Relaxed structures from a DFT study of Cu substituting for Al at the Σ5 (310)[001] symmetric tilt grain boundary in L12 Al3Sc

They can include metastable forms and reference structures, such as a clean host or a free molecule. Learned potentials proposed many of the starting structures, and made any amorphous part.

A bicrystal and its third vector (Al131CuSc44), relaxed in r2SCAN:
176
Lattice="8.1732 0 0 4.0866 12.923 0.0151 0 0.034 29.0844" pbc="T T T"
Al 3.064 8.683 0.648
Al 7.151 8.683 0.648
Al 3.065 2.187 0.863
Al 7.151 2.187 0.863
Al 1.021 0.284 1.243
Al 5.108 0.282 1.242
Al 5.108 6.673 1.206
Al 9.194 6.673 1.208
Al 3.065 4.72 1.86
Al 7.151 4.72 1.86
Sc 7.151 11.266 1.944
Sc 11.238 11.266 1.944
Al 5.108 9.312 2.428
Al 9.194 9.313 2.43
Al 1.021 2.928 2.501
Al 5.108 2.926 2.501
Sc 3.065 7.36 3.214
Sc 7.151 7.36 3.214
Al 3.064 0.921 3.251
Al 7.152 0.921 3.251
Al 5.108 11.909 3.848
Al 9.194 11.909 3.848
Al 5.108 5.435 3.854
Al 9.194 5.435 3.855
Sc 3.065 3.521 4.534
Sc 7.151 3.521 4.534
Al 7.151 9.951 4.486
Al 11.238 9.951 4.486
Al 1.021 1.566 5.149
Al 5.108 1.567 5.149
Al 5.108 8.018 5.146
Al 9.194 8.017 5.145
Al 3.064 6.085 5.809
Al 7.151 6.085 5.809
Sc 7.151 12.546 5.784
Sc 11.238 12.546 5.784
Al 5.108 10.598 6.432
Al 9.194 10.599 6.429
Al 5.108 4.155 6.466
Al 9.194 4.154 6.466
Al 3.065 2.205 7.106
Al 7.15 2.205 7.106
Sc 3.064 8.658 7.105
Sc 7.152 8.658 7.105
Al 1.021 0.27 7.728
Al 5.108 0.264 7.733
Al 5.108 6.723 7.739
Al 9.194 6.724 7.738
Sc 3.064 4.788 8.413
Sc 7.152 4.788 8.413
Al 7.154 11.245 8.368
Al 11.235 11.245 8.368
Al 5.108 9.292 9.043
Al 9.194 9.293 9.043
Al 1.021 2.846 9.058
Al 5.108 2.846 9.062
Sc 3.064 0.89 9.671
Sc 7.151 0.89 9.671
Al 3.063 7.361 9.737
Al 7.153 7.361 9.737
Al 5.108 11.895 10.293
Al 9.194 11.894 10.317
Al 5.108 5.469 10.351
Al 9.194 5.47 10.353
Sc 7.157 9.959 10.912
Sc 11.231 9.959 10.912
Al 3.065 3.439 11
Al 7.151 3.439 11
Al 1.021 1.515 11.639
Al 5.108 1.511 11.646
Al 5.108 8.064 11.738
Al 9.194 8.077 11.76
Al 7.159 12.474 12.312
Al 11.23 12.474 12.312
Sc 3.066 6.025 12.362
Sc 7.15 6.025 12.362
Al 5.108 4.03 12.662
Al 9.194 4.032 12.662
Al 5.108 10.673 12.768
Al 9.194 10.664 12.875
Sc 3.071 2.229 13.78
Sc 7.145 2.229 13.78
Al 1.021 0.196 14.01
Al 5.108 0.152 14.049
Sc 3.073 8.978 14.117
Sc 7.143 8.978 14.117
Al 5.108 6.845 14.172
Al 9.194 6.847 14.172
Al 5.108 4.299 15.183
Al 9.194 4.294 15.182
Al 5.108 10.77 15.409
Cu 9.194 10.824 15.507
Al 3.063 6.315 15.747
Al 7.152 6.315 15.747
Al 7.171 12.643 15.775
Al 11.218 12.643 15.775
Al 9.194 8.329 16.344
Al 5.108 8.268 16.395
Sc 1.021 1.704 16.471
Sc 5.108 1.715 16.471
Al 3.062 3.669 16.959
Al 7.154 3.669 16.959
Al 7.168 10.079 17.004
Al 11.221 10.079 17.004
Sc 5.108 5.635 17.741
Sc 9.195 5.64 17.736
Al 9.195 12.055 17.749
Al 5.108 12.065 17.783
Al 3.067 1.073 18.371
Al 7.149 1.073 18.371
Al 3.062 7.572 18.357
Al 7.154 7.572 18.357
Al 1.021 3.041 19.005
Al 5.108 3.04 19.009
Sc 5.108 9.474 19.055
Sc 9.194 9.472 19.051
Al 3.062 4.975 19.666
Al 7.153 4.975 19.666
Al 7.154 11.421 19.666
Al 11.235 11.421 19.666
Sc 1.021 0.446 20.309
Sc 5.108 0.442 20.302
Al 5.108 6.912 20.33
Al 9.195 6.912 20.329
Al 3.067 2.392 20.949
Al 7.149 2.392 20.949
Al 3.064 8.84 20.984
Al 7.152 8.84 20.984
Sc 5.108 4.335 21.626
Sc 9.195 4.332 21.625
Al 5.108 10.783 21.625
Al 9.195 10.784 21.623
Al 7.152 12.721 22.247
Al 11.237 12.721 22.247
Al 3.064 6.27 22.257
Al 7.151 6.27 22.257
Al 1.021 1.747 22.885
Al 5.108 1.746 22.882
Sc 5.108 8.205 22.937
Sc 9.195 8.204 22.937
Al 3.065 3.699 23.558
Al 7.151 3.699 23.558
Al 7.151 10.147 23.579
Al 11.238 10.147 23.579
Sc 5.108 12.1 24.185
Sc 9.195 12.1 24.187
Al 5.108 5.634 24.256
Al 9.195 5.634 24.257
Al 3.065 1.095 24.814
Al 7.151 1.095 24.814
Al 3.064 7.527 24.875
Al 7.151 7.527 24.875
Sc 1.021 3.036 25.424
Sc 5.108 3.036 25.422
Al 5.108 9.555 25.525
Al 9.195 9.555 25.525
Al 7.151 11.474 26.161
Al 11.238 11.474 26.161
Al 3.064 4.933 26.275
Al 7.151 4.933 26.275
Al 1.021 0.515 26.83
Al 5.108 0.516 26.832
Sc 5.108 6.972 26.878
Sc 9.195 6.973 26.878
Al 3.064 8.958 27.199
Al 7.151 8.958 27.199
Al 3.064 2.329 27.301
Al 7.151 2.329 27.301
Sc 5.108 10.765 28.307
Sc 9.195 10.765 28.306
Al 7.151 12.809 28.538
Al 11.238 12.808 28.538
Sc 5.108 4.063 28.655
Sc 9.195 4.061 28.657
Al 3.064 6.195 28.703
Al 7.152 6.195 28.703
